Relaxed structures: Mn6BGe2

In Mn6BGe2, a fraction x of the Ge atoms was replaced by Si. Every composition used one cell of 9 atoms with 2 of these sites, and the atoms and the lattice relaxed.

Mn6BGe2 (P-62m), spin-polarized, relaxed in PBEsol (Quantum ESPRESSO):
{"group": "P-62m", "cell": {"a": 6.304, "c": 2.893}, "sites": [["B", "1b", 0, 0, 0.5], ["Ge", "2c", "1/3", "2/3", 0], ["Mn", "3f", 0, 0.2361, 0], ["Mn", "3g", 0, 0.6219, 0.5]]}

Mn6BSiGe (P-6), spin-polarized, relaxed in PBEsol (Quantum ESPRESSO):
{"group": "P-6", "cell": {"a": 6.243, "c": 2.866}, "sites": [["B", "1b", 0, 0, 0.5], ["Ge", "1e", "2/3", "1/3", 0], ["Mn", "3j", 0.0023, 0.2401, 0], ["Mn", "3k", 0.009, 0.6217, 0.5], ["Si", "1c", "1/3", "2/3", 0]]}

Mn6BSiGe (P-6), spin-polarized, relaxed in SOGGA (VASP):
{"group": "P-6", "cell": {"a": 6.235, "c": 2.848}, "sites": [["B", "1b", 0, 0, 0.5], ["Ge", "1e", "2/3", "1/3", 0], ["Mn", "3j", 0.0021, 0.2407, 0], ["Mn", "3k", 0.0088, 0.6219, 0.5], ["Si", "1c", "1/3", "2/3", 0]]}

Mn6BSi2 (P-62m), spin-polarized, relaxed in PBEsol (Quantum ESPRESSO):
{"group": "P-62m", "cell": {"a": 6.207, "c": 2.81}, "sites": [["B", "1b", 0, 0, 0.5], ["Mn", "3f", 0, 0.2422, 0], ["Mn", "3g", 0, 0.6143, 0.5], ["Si", "2c", "1/3", "2/3", 0]]}

Mn6BSi2 (P-62m), spin-polarized, relaxed in SOGGA (VASP):
{"group": "P-62m", "cell": {"a": 6.202, "c": 2.793}, "sites": [["B", "1b", 0, 0, 0.5], ["Mn", "3f", 0, 0.2427, 0], ["Mn", "3g", 0, 0.6147, 0.5], ["Si", "2c", "1/3", "2/3", 0]]}
